Relaxed structures from a DFT study of Si at the coincidence interface of Rh(111) with Ti-terminated TiN(111)

They can include metastable forms and reference structures, such as a clean host or a free molecule. Learned potentials proposed many of the starting structures, and made any amorphous part.

A periodic cell (N39Rh95SiTi52), relaxed in r2SCAN with the first 42 atoms held:
187
Lattice="10.7495 0 0 -5.3747 9.3093 0 5.3747 -3.1031 22.6404" pbc="T T T"
N -0.007 6.211 18.443
N 8.236 -2.382 18.465
N 11.131 -1.672 18.489
N 14.062 -0.972 18.465
N 6.213 -0.243 18.474
N 9.096 0.505 18.489
N 11.999 1.18 18.489
N 4.157 1.887 18.52
N 7.029 2.67 18.52
N 9.928 3.368 18.465
N 2.043 4.051 18.474
N 4.915 4.766 18.52
N 7.847 5.515 18.474
Ti 10.742 0.004 19.644
Ti 12.8 -2.107 19.669
Ti 4.987 -1.451 19.657
Ti 7.885 -0.723 19.669
Ti 2.906 0.68 19.663
Ti 5.868 1.402 19.665
Ti 8.7 2.19 19.663
Ti 11.541 2.843 19.669
Ti 3.639 3.527 19.665
Ti 6.594 4.395 19.665
Ti 9.505 5.058 19.657
Ti 1.61 5.716 19.657
Ti 4.495 6.453 19.663
Rh 3.951 -0.752 21.787
Rh 6.628 -0.761 21.791
Rh 9.431 -0.79 21.755
Rh 12.085 -0.733 21.755
Rh 8.003 1.464 21.804
Rh 10.709 1.537 21.755
Rh 2.626 1.647 21.804
Rh 9.418 3.81 21.787
Rh 1.387 3.95 21.791
Rh 8.087 6.134 21.791
Rh -0.007 6.211 21.763
Rh 5.473 6.212 21.804
Rh 2.733 6.264 21.787
Rh 5.28 1.582 21.918
Rh 6.732 3.795 21.918
Rh 4.089 3.946 21.918
Rh -0.03 1.541 1.422
Rh 8.062 1.535 1.408
Rh 2.66 1.558 1.408
Rh 5.387 1.555 1.409
Rh -1.395 3.874 1.446
Rh 1.3 3.858 1.443
Rh 4.014 3.866 1.405
Rh 6.7 3.9 1.405
Rh 2.707 6.178 1.447
Rh 5.381 6.225 1.41
Rh -2.696 6.256 1.437
Rh 1.379 8.514 1.438
Rh 4.047 8.521 1.423
Rh -4.037 8.563 1.424
Rh -1.336 8.576 1.444
Rh -0.006 6.215 1.483
Rh 1.334 0.786 3.616
Rh 4.031 0.794 3.611
Rh 6.712 0.779 3.612
Rh 9.391 0.772 3.616
Rh -0.027 3.099 3.62
Rh 2.67 3.107 3.599
Rh 5.367 3.103 3.608
Rh 8.044 3.105 3.603
Rh -1.364 5.436 3.626
Rh 1.337 5.422 3.627
Rh 4.034 5.421 3.617
Rh 6.709 5.434 3.614
Rh -2.691 7.78 3.622
Rh 0.001 7.762 3.616
Rh 2.693 7.751 3.623
Rh 5.375 7.761 3.617
Rh 2.681 0.003 5.804
Rh 5.382 0.021 5.81
Rh 8.071 0.005 5.805
Rh 10.742 0.007 5.818
Rh 1.332 2.32 5.8
Rh 4.032 2.319 5.812
Rh 6.696 2.325 5.826
Rh 9.386 2.335 5.807
Rh -0.019 4.649 5.801
Rh 2.674 4.634 5.795
Rh 5.356 4.657 5.804
Rh 8.038 4.662 5.798
Rh -1.349 6.997 5.792
Rh 1.34 6.981 5.791
Rh 4.02 6.978 5.813
Rh 6.702 6.992 5.809
Si 5.393 1.567 7.945
Rh -0.006 6.215 7.939
Rh 6.745 -0.754 7.974
Rh 9.406 -0.787 8.014
Rh 12.102 -0.756 8.013
Rh 4.079 -0.727 7.979
Rh 2.721 1.549 8.002
Rh 8.019 1.566 8.015
Rh 10.723 1.555 8.013
Rh 1.325 3.839 7.972
Rh 4.032 3.839 7.995
Rh 6.672 3.874 7.996
Rh 9.348 3.899 7.98
Rh 2.679 6.162 7.982
Rh 5.356 6.186 8.013
Rh 8.034 6.241 7.975
Rh 1.283 5.37 10.135
Rh -1.366 5.523 10.137
Rh 4.127 0.785 10.227
Rh -0.11 3.103 10.244
Rh 0.088 7.737 10.152
Rh 6.789 0.749 10.273
Rh 9.405 0.736 10.305
Rh 1.31 0.799 10.302
Rh 2.641 3.048 10.272
Rh 5.374 3.096 10.284
Rh 8.023 3.179 10.275
Rh 3.987 5.368 10.27
Rh 6.7 5.509 10.275
Rh 2.745 7.667 10.253
Rh 5.408 7.781 10.291
Rh -2.637 7.86 10.255
Ti 4.87 -1.398 12.397
Ti 7.827 -0.667 12.389
Ti 10.742 0.004 12.409
Ti 2.857 0.73 12.374
Ti 5.745 1.464 12.395
Ti 8.686 2.118 12.39
Ti 0.865 2.867 12.389
Ti 3.75 3.604 12.406
Ti 6.603 4.263 12.4
Ti 9.512 4.925 12.39
Ti 1.718 5.792 12.394
Ti 4.567 6.475 12.388
Ti 7.41 7.13 12.391
N 0.444 4.552 13.536
N -1.672 6.648 13.538
N 1.204 7.432 13.538
N 9.485 -1.169 13.565
N 12.392 -0.493 13.562
N 4.523 0.251 13.577
N 7.422 0.982 13.59
N 10.355 1.681 13.566
N 2.5 2.39 13.586
N 5.368 3.109 13.613
N 8.26 3.803 13.583
N 3.316 5.269 13.583
N 6.181 5.952 13.592
Ti -0.01 6.21 14.743
Ti 11.144 -1.672 14.789
Ti 3.289 -0.959 14.773
Ti 6.187 -0.225 14.768
Ti 9.091 0.495 14.791
Ti 11.994 1.192 14.786
Ti 4.133 1.906 14.78
Ti 7.021 2.639 14.785
Ti 9.929 3.344 14.772
Ti 2.068 4.065 14.771
Ti 4.944 4.777 14.787
Ti 7.845 5.485 14.772
Ti 2.884 6.941 14.772
N 12.802 -2.152 16.023
N 4.951 -1.43 16.012
N 7.843 -0.7 16.023
N 10.743 0.005 16.027
N 2.892 0.711 16.032
N 5.783 1.44 16.043
N 8.682 2.162 16.032
N 11.581 2.868 16.023
N 3.715 3.581 16.043
N 6.604 4.302 16.044
N 9.505 5.017 16.013
N 1.645 5.737 16.012
N 4.529 6.452 16.032
Ti 6.602 -1.899 17.272
Ti 9.491 -1.181 17.266
Ti 12.394 -0.486 17.265
Ti 4.547 0.236 17.285
Ti 7.445 0.971 17.284
Ti 10.341 1.682 17.266
Ti 2.477 2.377 17.282
Ti 5.368 3.108 17.315
Ti 8.265 3.834 17.285
Ti 0.415 4.542 17.272
Ti 3.29 5.254 17.287
Ti 6.181 5.976 17.283
Ti 9.086 6.679 17.273

A periodic cell (N39Rh95SiTi52), relaxed in r2SCAN with the first 42 atoms held:
187
Lattice="10.7495 0 0 -5.3747 9.3093 0 5.3747 -3.1031 22.6404" pbc="T T T"
N -0.007 6.211 18.443
N 8.236 -2.382 18.465
N 11.131 -1.672 18.489
N 14.062 -0.972 18.465
N 6.213 -0.243 18.474
N 9.096 0.505 18.489
N 11.999 1.18 18.489
N 4.157 1.887 18.52
N 7.029 2.67 18.52
N 9.928 3.368 18.465
N 2.043 4.051 18.474
N 4.915 4.766 18.52
N 7.847 5.515 18.474
Ti 10.742 0.004 19.644
Ti 12.8 -2.107 19.669
Ti 4.987 -1.451 19.657
Ti 7.885 -0.723 19.669
Ti 2.906 0.68 19.663
Ti 5.868 1.402 19.665
Ti 8.7 2.19 19.663
Ti 11.541 2.843 19.669
Ti 3.639 3.527 19.665
Ti 6.594 4.395 19.665
Ti 9.505 5.058 19.657
Ti 1.61 5.716 19.657
Ti 4.495 6.453 19.663
Rh 3.951 -0.752 21.787
Rh 6.628 -0.761 21.791
Rh 9.431 -0.79 21.755
Rh 12.085 -0.733 21.755
Rh 8.003 1.464 21.804
Rh 10.709 1.537 21.755
Rh 2.626 1.647 21.804
Rh 9.418 3.81 21.787
Rh 1.387 3.95 21.791
Rh 8.087 6.134 21.791
Rh -0.007 6.211 21.763
Rh 5.473 6.212 21.804
Rh 2.733 6.264 21.787
Rh 5.28 1.582 21.918
Rh 6.732 3.795 21.918
Rh 4.089 3.946 21.918
Rh -0.03 1.547 1.422
Rh 8.062 1.537 1.41
Rh 2.664 1.562 1.409
Rh 5.388 1.557 1.406
Rh -1.39 3.877 1.446
Rh 1.298 3.862 1.443
Rh 4.016 3.866 1.406
Rh 6.705 3.899 1.407
Rh 2.705 6.179 1.445
Rh 5.379 6.226 1.415
Rh -2.69 6.255 1.441
Rh 1.377 8.517 1.439
Rh 4.046 8.526 1.424
Rh -4.036 8.569 1.425
Rh -1.331 8.578 1.445
Rh -0.004 6.214 1.48
Rh 1.335 0.785 3.604
Rh 4.028 0.798 3.616
Rh 6.716 0.78 3.613
Rh 9.399 0.778 3.618
Rh -0.02 3.105 3.623
Rh 2.678 3.11 3.613
Rh 5.368 3.111 3.609
Rh 8.044 3.106 3.619
Rh -1.367 5.443 3.616
Rh 1.34 5.423 3.626
Rh 4.044 5.431 3.602
Rh 6.713 5.443 3.613
Rh -2.691 7.784 3.618
Rh 0.002 7.769 3.629
Rh 2.695 7.751 3.622
Rh 5.378 7.769 3.617
Rh 2.678 0.014 5.806
Rh 5.382 0.012 5.804
Rh 8.075 0.011 5.812
Rh 10.749 0.016 5.816
Rh 1.338 2.341 5.828
Rh 4.033 2.326 5.803
Rh 6.717 2.345 5.812
Rh 9.396 2.338 5.811
Rh -0.002 4.649 5.816
Rh 2.674 4.642 5.806
Rh 5.357 4.665 5.801
Rh 8.044 4.676 5.8
Rh -1.358 6.993 5.789
Rh 1.346 6.989 5.79
Rh 4.027 6.982 5.803
Rh 6.699 7.003 5.811
Si 1.334 3.822 7.904
Rh -0.018 6.217 7.931
Rh 4.066 -0.753 7.984
Rh 6.753 -0.768 7.978
Rh 9.41 -0.791 8.014
Rh 12.094 -0.743 8.013
Rh 2.703 1.558 8.01
Rh 5.389 1.568 8.001
Rh 8.058 1.577 8.012
Rh 10.749 1.603 8.024
Rh 4.006 3.852 7.995
Rh 6.688 3.901 7.998
Rh 9.372 3.912 7.99
Rh 2.664 6.146 7.965
Rh 5.344 6.192 8.006
Rh 8.029 6.245 7.975
Rh 1.261 5.294 10.056
Rh -1.375 5.511 10.16
Rh 0.09 7.712 10.153
Rh -2.646 7.847 10.246
Rh 9.384 0.725 10.304
Rh 1.299 0.798 10.317
Rh 4.11 0.757 10.275
Rh 6.777 0.751 10.259
Rh -0.14 3.085 10.279
Rh 2.616 3.055 10.256
Rh 5.359 3.1 10.3
Rh 8.006 3.17 10.268
Rh 3.954 5.356 10.272
Rh 6.682 5.498 10.261
Rh 2.725 7.653 10.252
Rh 5.392 7.778 10.292
Ti 4.869 -1.393 12.393
Ti 7.829 -0.671 12.39
Ti 10.742 0.003 12.413
Ti 2.851 0.728 12.39
Ti 5.749 1.458 12.402
Ti 8.687 2.117 12.387
Ti 0.866 2.868 12.398
Ti 3.748 3.594 12.397
Ti 6.604 4.26 12.403
Ti 9.512 4.93 12.404
Ti 1.722 5.796 12.359
Ti 4.569 6.472 12.382
Ti 7.409 7.126 12.392
N 0.446 4.556 13.531
N -1.67 6.651 13.539
N 1.205 7.428 13.532
N 9.485 -1.173 13.564
N 12.389 -0.498 13.568
N 4.523 0.252 13.585
N 7.424 0.98 13.589
N 10.354 1.68 13.568
N 2.5 2.388 13.591
N 5.367 3.106 13.614
N 8.262 3.802 13.585
N 3.309 5.267 13.57
N 6.181 5.948 13.59
Ti -0.004 6.21 14.739
Ti 11.143 -1.676 14.788
Ti 3.29 -0.962 14.774
Ti 6.189 -0.227 14.77
Ti 9.088 0.494 14.792
Ti 11.994 1.188 14.793
Ti 4.134 1.908 14.786
Ti 7.024 2.638 14.785
Ti 9.929 3.343 14.773
Ti 2.068 4.067 14.765
Ti 4.942 4.776 14.781
Ti 7.843 5.484 14.774
Ti 2.883 6.938 14.766
N 12.802 -2.153 16.023
N 4.952 -1.431 16.012
N 7.843 -0.703 16.022
N 10.742 0.003 16.028
N 2.892 0.71 16.034
N 5.784 1.438 16.044
N 8.682 2.162 16.033
N 11.582 2.868 16.023
N 3.714 3.582 16.043
N 6.602 4.302 16.044
N 9.506 5.016 16.012
N 1.645 5.737 16.009
N 4.527 6.45 16.031
Ti 6.602 -1.899 17.27
Ti 9.491 -1.181 17.265
Ti 12.395 -0.487 17.267
Ti 4.547 0.235 17.286
Ti 7.445 0.97 17.284
Ti 10.34 1.682 17.267
Ti 2.476 2.379 17.284
Ti 5.368 3.108 17.314
Ti 8.265 3.833 17.286
Ti 0.415 4.542 17.271
Ti 3.29 5.253 17.284
Ti 6.181 5.976 17.283
Ti 9.087 6.679 17.272

A periodic cell (N39Rh95SiTi52), relaxed in r2SCAN with the first 42 atoms held:
187
Lattice="10.7495 0 0 -5.3747 9.3093 0 5.3747 -3.1031 22.6404" pbc="T T T"
N -0.007 6.211 18.443
N 8.236 -2.382 18.465
N 11.131 -1.672 18.489
N 14.062 -0.972 18.465
N 6.213 -0.243 18.474
N 9.096 0.505 18.489
N 11.999 1.18 18.489
N 4.157 1.887 18.52
N 7.029 2.67 18.52
N 9.928 3.368 18.465
N 2.043 4.051 18.474
N 4.915 4.766 18.52
N 7.847 5.515 18.474
Ti 10.742 0.004 19.644
Ti 12.8 -2.107 19.669
Ti 4.987 -1.451 19.657
Ti 7.885 -0.723 19.669
Ti 2.906 0.68 19.663
Ti 5.868 1.402 19.665
Ti 8.7 2.19 19.663
Ti 11.541 2.843 19.669
Ti 3.639 3.527 19.665
Ti 6.594 4.395 19.665
Ti 9.505 5.058 19.657
Ti 1.61 5.716 19.657
Ti 4.495 6.453 19.663
Rh 3.951 -0.752 21.787
Rh 6.628 -0.761 21.791
Rh 9.431 -0.79 21.755
Rh 12.085 -0.733 21.755
Rh 8.003 1.464 21.804
Rh 10.709 1.537 21.755
Rh 2.626 1.647 21.804
Rh 9.418 3.81 21.787
Rh 1.387 3.95 21.791
Rh 8.087 6.134 21.791
Rh -0.007 6.211 21.763
Rh 5.473 6.212 21.804
Rh 2.733 6.264 21.787
Rh 5.28 1.582 21.918
Rh 6.732 3.795 21.918
Rh 4.089 3.946 21.918
Rh -0.029 1.549 1.425
Rh 8.06 1.539 1.409
Rh 2.664 1.563 1.41
Rh 5.387 1.557 1.406
Rh -1.393 3.88 1.444
Rh 1.299 3.863 1.439
Rh 4.015 3.868 1.407
Rh 6.703 3.9 1.406
Rh 2.706 6.177 1.447
Rh 5.383 6.225 1.41
Rh -2.693 6.256 1.437
Rh 1.376 8.517 1.438
Rh 4.045 8.522 1.425
Rh -4.032 8.564 1.426
Rh -1.332 8.579 1.445
Rh -0.006 6.212 1.485
Rh 1.334 0.79 3.613
Rh 4.029 0.794 3.617
Rh 6.715 0.778 3.614
Rh 9.395 0.775 3.613
Rh -0.024 3.097 3.611
Rh 2.677 3.109 3.615
Rh 5.368 3.109 3.608
Rh 8.043 3.106 3.618
Rh -1.358 5.441 3.627
Rh 1.338 5.428 3.629
Rh 4.034 5.428 3.618
Rh 6.714 5.442 3.614
Rh -2.695 7.786 3.611
Rh 0.002 7.768 3.628
Rh 2.701 7.755 3.611
Rh 5.377 7.765 3.613
Rh 2.682 0.001 5.805
Rh 5.384 0.019 5.797
Rh 8.072 0.008 5.801
Rh 10.742 0.007 5.816
Rh 1.329 2.32 5.802
Rh 4.025 2.324 5.812
Rh 6.719 2.34 5.811
Rh 9.402 2.34 5.806
Rh 2.683 4.641 5.797
Rh -0.011 4.669 5.818
Rh 5.359 4.665 5.811
Rh 8.036 4.67 5.796
Rh -1.343 6.989 5.816
Rh 1.332 6.981 5.82
Rh 4.019 6.989 5.806
Rh 6.702 7.002 5.801
Si -0.006 6.214 7.867
Rh 4.072 -0.764 7.971
Rh 6.753 -0.755 7.967
Rh 9.405 -0.787 8.011
Rh 12.101 -0.754 8.011
Rh 2.703 1.549 8.014
Rh 5.394 1.567 8.002
Rh 8.054 1.583 8.014
Rh 10.724 1.564 8.011
Rh 1.329 3.846 7.968
Rh 4.02 3.86 8.002
Rh 6.693 3.904 8.001
Rh 9.373 3.926 7.971
Rh 2.664 6.17 7.971
Rh 5.351 6.199 8.014
Rh 8.026 6.243 7.968
Rh 1.258 5.404 10.087
Rh -1.337 5.531 10.09
Rh 0.07 7.715 10.089
Rh 1.31 0.804 10.294
Rh 4.11 0.77 10.272
Rh 6.782 0.765 10.283
Rh 9.4 0.75 10.295
Rh -0.101 3.123 10.26
Rh 2.632 3.064 10.283
Rh 5.371 3.111 10.29
Rh 8.028 3.192 10.271
Rh 3.976 5.373 10.271
Rh 6.699 5.507 10.284
Rh 2.724 7.676 10.26
Rh -2.636 7.846 10.261
Rh 5.401 7.783 10.296
Ti 4.871 -1.385 12.373
Ti 7.831 -0.673 12.396
Ti 10.74 0.002 12.411
Ti 2.851 0.731 12.388
Ti 5.75 1.462 12.405
Ti 8.682 2.115 12.387
Ti 0.86 2.861 12.397
Ti 3.751 3.599 12.404
Ti 6.603 4.262 12.405
Ti 9.503 4.924 12.373
Ti 1.724 5.781 12.374
Ti 4.567 6.472 12.39
Ti 7.407 7.133 12.398
N 0.437 4.551 13.525
N -1.668 6.653 13.526
N 1.206 7.425 13.525
N 9.485 -1.172 13.567
N 12.388 -0.494 13.567
N 4.524 0.251 13.581
N 7.422 0.98 13.594
N 10.351 1.679 13.567
N 2.498 2.39 13.593
N 5.367 3.107 13.62
N 8.261 3.804 13.582
N 3.315 5.265 13.581
N 6.18 5.95 13.594
Ti -0.01 6.21 14.728
Ti 11.143 -1.673 14.791
Ti 3.292 -0.962 14.769
Ti 6.187 -0.23 14.77
Ti 9.089 0.495 14.791
Ti 11.993 1.189 14.791
Ti 4.133 1.906 14.786
Ti 7.024 2.639 14.787
Ti 9.927 3.345 14.769
Ti 2.066 4.066 14.769
Ti 4.944 4.775 14.786
Ti 7.846 5.485 14.771
Ti 2.881 6.938 14.769
N 12.803 -2.153 16.023
N 4.952 -1.433 16.009
N 7.842 -0.703 16.023
N 10.742 0.004 16.029
N 2.892 0.709 16.033
N 5.784 1.438 16.044
N 8.682 2.162 16.033
N 11.579 2.868 16.023
N 3.713 3.581 16.044
N 6.604 4.303 16.044
N 9.506 5.018 16.009
N 1.643 5.737 16.009
N 4.528 6.45 16.033
Ti 6.601 -1.9 17.271
Ti 9.491 -1.182 17.266
Ti 12.396 -0.487 17.266
Ti 4.547 0.236 17.285
Ti 7.444 0.969 17.284
Ti 10.34 1.682 17.266
Ti 2.476 2.378 17.284
Ti 5.368 3.108 17.315
Ti 8.265 3.834 17.285
Ti 0.415 4.543 17.27
Ti 3.291 5.253 17.286
Ti 6.182 5.975 17.284
Ti 9.087 6.679 17.27

A periodic cell (N39Rh95SiTi52), relaxed in r2SCAN with the first 42 atoms held:
187
Lattice="10.7495 0 0 -5.3747 9.3093 0 5.3747 -3.1031 22.6404" pbc="T T T"
N -0.007 6.211 18.443
N 8.236 -2.382 18.465
N 11.131 -1.672 18.489
N 14.062 -0.972 18.465
N 6.213 -0.243 18.474
N 9.096 0.505 18.489
N 11.999 1.18 18.489
N 4.157 1.887 18.52
N 7.029 2.67 18.52
N 9.928 3.368 18.465
N 2.043 4.051 18.474
N 4.915 4.766 18.52
N 7.847 5.515 18.474
Ti 10.742 0.004 19.644
Ti 12.8 -2.107 19.669
Ti 4.987 -1.451 19.657
Ti 7.885 -0.723 19.669
Ti 2.906 0.68 19.663
Ti 5.868 1.402 19.665
Ti 8.7 2.19 19.663
Ti 11.541 2.843 19.669
Ti 3.639 3.527 19.665
Ti 6.594 4.395 19.665
Ti 9.505 5.058 19.657
Ti 1.61 5.716 19.657
Ti 4.495 6.453 19.663
Rh 3.951 -0.752 21.787
Rh 6.628 -0.761 21.791
Rh 9.431 -0.79 21.755
Rh 12.085 -0.733 21.755
Rh 8.003 1.464 21.804
Rh 10.709 1.537 21.755
Rh 2.626 1.647 21.804
Rh 9.418 3.81 21.787
Rh 1.387 3.95 21.791
Rh 8.087 6.134 21.791
Rh -0.007 6.211 21.763
Rh 5.473 6.212 21.804
Rh 2.733 6.264 21.787
Rh 5.28 1.582 21.918
Rh 6.732 3.795 21.918
Rh 4.089 3.946 21.918
Rh -0.028 1.546 1.425
Rh 8.058 1.537 1.41
Rh 2.662 1.563 1.41
Rh 5.383 1.558 1.406
Rh -1.391 3.883 1.449
Rh 1.298 3.863 1.439
Rh 4.013 3.869 1.407
Rh 6.699 3.902 1.407
Rh 2.704 6.18 1.447
Rh 5.38 6.227 1.41
Rh -2.697 6.258 1.437
Rh 1.376 8.515 1.438
Rh 4.046 8.523 1.423
Rh -4.037 8.565 1.421
Rh -1.336 8.577 1.448
Rh -0.006 6.212 1.481
Rh 1.326 0.795 3.604
Rh 4.027 0.794 3.618
Rh 6.716 0.786 3.6
Rh 9.392 0.778 3.611
Rh -0.027 3.103 3.62
Rh 2.676 3.106 3.617
Rh 5.364 3.107 3.61
Rh 8.036 3.106 3.617
Rh -1.367 5.434 3.616
Rh 1.335 5.428 3.629
Rh 4.032 5.427 3.616
Rh 6.707 5.442 3.614
Rh -2.693 7.785 3.617
Rh -0.003 7.776 3.627
Rh 2.69 7.756 3.622
Rh 5.375 7.768 3.615
Rh 2.683 0.002 5.82
Rh 5.36 0.001 5.834
Rh 8.061 0.02 5.797
Rh 10.739 0.015 5.806
Rh 1.327 2.317 5.807
Rh 4.021 2.326 5.809
Rh 6.709 2.336 5.807
Rh 9.39 2.34 5.814
Rh 2.67 4.64 5.806
Rh -0.026 4.657 5.79
Rh 5.357 4.659 5.811
Rh 8.04 4.677 5.8
Rh -1.359 7.009 5.798
Rh 1.348 6.986 5.788
Rh 4.021 6.991 5.811
Rh 6.691 6.998 5.801
Si 4.049 -0.737 7.913
Rh -0.02 6.235 7.927
Rh 6.763 -0.76 7.96
Rh 9.403 -0.779 8.015
Rh 12.087 -0.747 8.008
Rh 2.712 1.526 8.018
Rh 5.378 1.555 8
Rh 8.041 1.582 8.01
Rh 10.723 1.565 8.013
Rh 1.312 3.856 7.978
Rh 4.017 3.853 8.002
Rh 6.687 3.906 8
Rh 9.353 3.926 7.982
Rh 2.674 6.171 7.982
Rh 5.351 6.202 8.011
Rh 8.037 6.281 7.973
Rh 1.26 5.408 10.144
Rh 0.026 7.792 10.053
Rh -1.373 5.557 10.164
Rh -2.637 7.878 10.216
Rh 1.305 0.814 10.313
Rh 4.095 0.786 10.277
Rh 6.77 0.772 10.28
Rh 9.394 0.756 10.296
Rh -0.11 3.127 10.25
Rh 2.619 3.081 10.274
Rh 5.363 3.126 10.304
Rh 8.019 3.2 10.261
Rh 3.969 5.387 10.254
Rh 6.686 5.521 10.271
Rh 2.718 7.685 10.256
Rh 5.391 7.792 10.309
Ti 4.865 -1.397 12.369
Ti 7.835 -0.672 12.395
Ti 10.742 0.002 12.413
Ti 2.852 0.727 12.399
Ti 5.753 1.461 12.406
Ti 8.682 2.115 12.385
Ti 0.863 2.859 12.397
Ti 3.752 3.603 12.401
Ti 6.607 4.261 12.402
Ti 9.514 4.921 12.394
Ti 1.727 5.779 12.392
Ti 4.572 6.472 12.388
Ti 7.41 7.129 12.377
N 0.446 4.549 13.538
N -1.669 6.649 13.532
N 1.203 7.426 13.522
N 9.487 -1.174 13.567
N 12.388 -0.5 13.565
N 4.525 0.246 13.577
N 7.422 0.979 13.593
N 10.352 1.679 13.568
N 2.501 2.389 13.592
N 5.368 3.107 13.617
N 8.262 3.801 13.585
N 3.321 5.265 13.585
N 6.187 5.952 13.589
Ti -0.007 6.21 14.737
Ti 11.147 -1.675 14.787
Ti 3.293 -0.966 14.768
Ti 6.186 -0.232 14.767
Ti 9.09 0.495 14.79
Ti 11.994 1.189 14.792
Ti 4.134 1.905 14.786
Ti 7.025 2.638 14.789
Ti 9.928 3.342 14.774
Ti 2.071 4.062 14.773
Ti 4.948 4.775 14.785
Ti 7.846 5.486 14.769
Ti 2.884 6.938 14.771
N 12.804 -2.154 16.022
N 4.952 -1.433 16.01
N 7.843 -0.703 16.022
N 10.742 0.003 16.028
N 2.893 0.708 16.032
N 5.784 1.437 16.044
N 8.682 2.161 16.034
N 11.581 2.867 16.024
N 3.717 3.58 16.044
N 6.606 4.302 16.044
N 9.506 5.017 16.012
N 1.645 5.736 16.012
N 4.53 6.45 16.033
Ti 6.602 -1.899 17.271
Ti 9.492 -1.182 17.266
Ti 12.396 -0.487 17.266
Ti 4.547 0.235 17.285
Ti 7.445 0.968 17.283
Ti 10.34 1.682 17.267
Ti 2.477 2.377 17.284
Ti 5.368 3.107 17.315
Ti 8.265 3.834 17.285
Ti 0.416 4.543 17.272
Ti 3.291 5.254 17.286
Ti 6.181 5.975 17.283
Ti 9.087 6.679 17.27
